Relaxed structures from a DFT study of NH3 adsorbed on Al-terminated γ-TiAl(110)

They can include metastable forms and reference structures, such as a clean host or a free molecule. Learned potentials proposed many of the starting structures, and made any amorphous part.

A slab (Al48H3NTi36), relaxed in rev-vdW-DF2 with the first 48 atoms held:
88
Lattice="12.1905 0 0 -4.0635 11.2331 0 0 0 25" pbc="T T F"
Al 0 1.404 6
Al 4.064 1.404 6
Al 8.127 1.404 6
Al 0 4.212 6
Al 4.064 4.212 6
Al 8.127 4.212 6
Al 0 7.021 6
Al 4.064 7.021 6
Al 8.127 7.021 6
Al 0 9.829 6
Al 4.064 9.829 6
Al 8.127 9.829 6
Ti 2.032 0 7.404
Ti 6.095 0 7.404
Ti 10.159 0 7.404
Ti 2.032 2.808 7.404
Ti 6.095 2.808 7.404
Ti 10.159 2.808 7.404
Ti -2.032 5.617 7.404
Ti 2.032 5.617 7.404
Ti 6.095 5.617 7.404
Ti -2.032 8.425 7.404
Ti 2.032 8.425 7.404
Ti 6.095 8.425 7.404
Al 0 1.404 8.808
Al 4.064 1.404 8.808
Al 8.127 1.404 8.808
Al 0 4.212 8.808
Al 4.064 4.212 8.808
Al 8.127 4.212 8.808
Al 0 7.021 8.808
Al 4.064 7.021 8.808
Al 8.127 7.021 8.808
Al 0 9.829 8.808
Al 4.064 9.829 8.808
Al 8.127 9.829 8.808
Ti 2.032 0 10.212
Ti 6.095 0 10.212
Ti 10.159 0 10.212
Ti 2.032 2.808 10.212
Ti 6.095 2.808 10.212
Ti 10.159 2.808 10.212
Ti -2.032 5.617 10.212
Ti 2.032 5.617 10.212
Ti 6.095 5.617 10.212
Ti -2.032 8.425 10.212
Ti 2.032 8.425 10.212
Ti 6.095 8.425 10.212
Al -0.003 1.4 11.632
Al 4.066 1.408 11.632
Al 8.127 1.404 11.632
Al -0.001 4.208 11.629
Al 4.062 4.217 11.637
Al 8.129 4.218 11.637
Al 0 7.02 11.633
Al 4.057 7.02 11.643
Al 8.133 7.021 11.643
Al 0.001 9.834 11.629
Al 4.062 9.823 11.637
Al 8.128 9.823 11.637
Ti 2.026 0.004 13.039
Ti 6.105 0.005 13.04
Ti 2.037 2.804 13.039
Ti 6.099 2.815 13.046
Ti 10.149 2.804 13.04
Ti 6.092 11.226 13.046
Ti -2.009 5.619 13.061
Ti 2.01 5.618 13.059
Ti 6.094 5.623 13.059
Ti -2.008 8.422 13.06
Ti 2.009 8.422 13.06
Ti 6.096 8.418 13.059
Al -0.002 4.182 14.338
Al 0.002 9.86 14.336
Al -0.004 1.398 14.357
Al 4.067 1.41 14.356
Al 8.127 1.404 14.364
Al 4.059 4.214 14.366
Al 8.132 4.217 14.366
Al 4.042 7.02 14.378
Al 8.148 7.021 14.378
Al 4.058 9.823 14.366
Al 8.131 9.826 14.366
Al 0.002 7.016 14.499
N 0.006 7.074 16.588
H -0.843 7.542 16.928
H 0.818 7.606 16.923
H 0.043 6.137 17.006

A slab (Al48H3NTi36), relaxed in rev-vdW-DF2 with the first 48 atoms held:
88
Lattice="12.1905 0 0 -4.0635 11.2331 0 0 0 25" pbc="T T F"
Al 0 1.404 6
Al 4.064 1.404 6
Al 8.127 1.404 6
Al 0 4.212 6
Al 4.064 4.212 6
Al 8.127 4.212 6
Al 0 7.021 6
Al 4.064 7.021 6
Al 8.127 7.021 6
Al 0 9.829 6
Al 4.064 9.829 6
Al 8.127 9.829 6
Ti 2.032 0 7.404
Ti 6.095 0 7.404
Ti 10.159 0 7.404
Ti 2.032 2.808 7.404
Ti 6.095 2.808 7.404
Ti 10.159 2.808 7.404
Ti -2.032 5.617 7.404
Ti 2.032 5.617 7.404
Ti 6.095 5.617 7.404
Ti -2.032 8.425 7.404
Ti 2.032 8.425 7.404
Ti 6.095 8.425 7.404
Al 0 1.404 8.808
Al 4.064 1.404 8.808
Al 8.127 1.404 8.808
Al 0 4.212 8.808
Al 4.064 4.212 8.808
Al 8.127 4.212 8.808
Al 0 7.021 8.808
Al 4.064 7.021 8.808
Al 8.127 7.021 8.808
Al 0 9.829 8.808
Al 4.064 9.829 8.808
Al 8.127 9.829 8.808
Ti 2.032 0 10.212
Ti 6.095 0 10.212
Ti 10.159 0 10.212
Ti 2.032 2.808 10.212
Ti 6.095 2.808 10.212
Ti 10.159 2.808 10.212
Ti -2.032 5.617 10.212
Ti 2.032 5.617 10.212
Ti 6.095 5.617 10.212
Ti -2.032 8.425 10.212
Ti 2.032 8.425 10.212
Ti 6.095 8.425 10.212
Al 0.006 1.404 11.642
Al 4.063 1.404 11.634
Al 8.121 1.404 11.644
Al 0.001 4.208 11.636
Al 4.065 4.217 11.629
Al 8.125 4.206 11.637
Al -0.002 7.017 11.632
Al 4.066 7.024 11.632
Al 8.127 7.021 11.632
Al -0.001 9.824 11.629
Al 4.062 9.835 11.637
Al 8.129 9.834 11.637
Ti 2.027 5.622 13.039
Ti 6.105 5.621 13.039
Ti 10.154 5.61 13.046
Ti -2.042 8.42 13.04
Ti 2.039 8.421 13.039
Ti 6.098 8.432 13.046
Ti 2.053 0.001 13.058
Ti 6.071 0.003 13.062
Ti 10.16 0.007 13.059
Ti 2.052 2.808 13.057
Ti 6.071 2.805 13.063
Ti 10.162 2.801 13.059
Al 4.067 4.243 14.337
Al 0.001 9.798 14.337
Al 0.023 1.405 14.378
Al 8.108 1.404 14.378
Al 0.005 4.211 14.366
Al 8.122 4.207 14.366
Al -0.003 7.015 14.356
Al 4.068 7.027 14.356
Al 8.126 7.021 14.364
Al 4.06 9.833 14.366
Al 8.132 9.834 14.366
Al 4.055 1.406 14.499
N 4.013 1.383 16.588
H 3.425 0.613 16.928
H 4.96 1.251 16.963
H 3.637 2.26 16.967
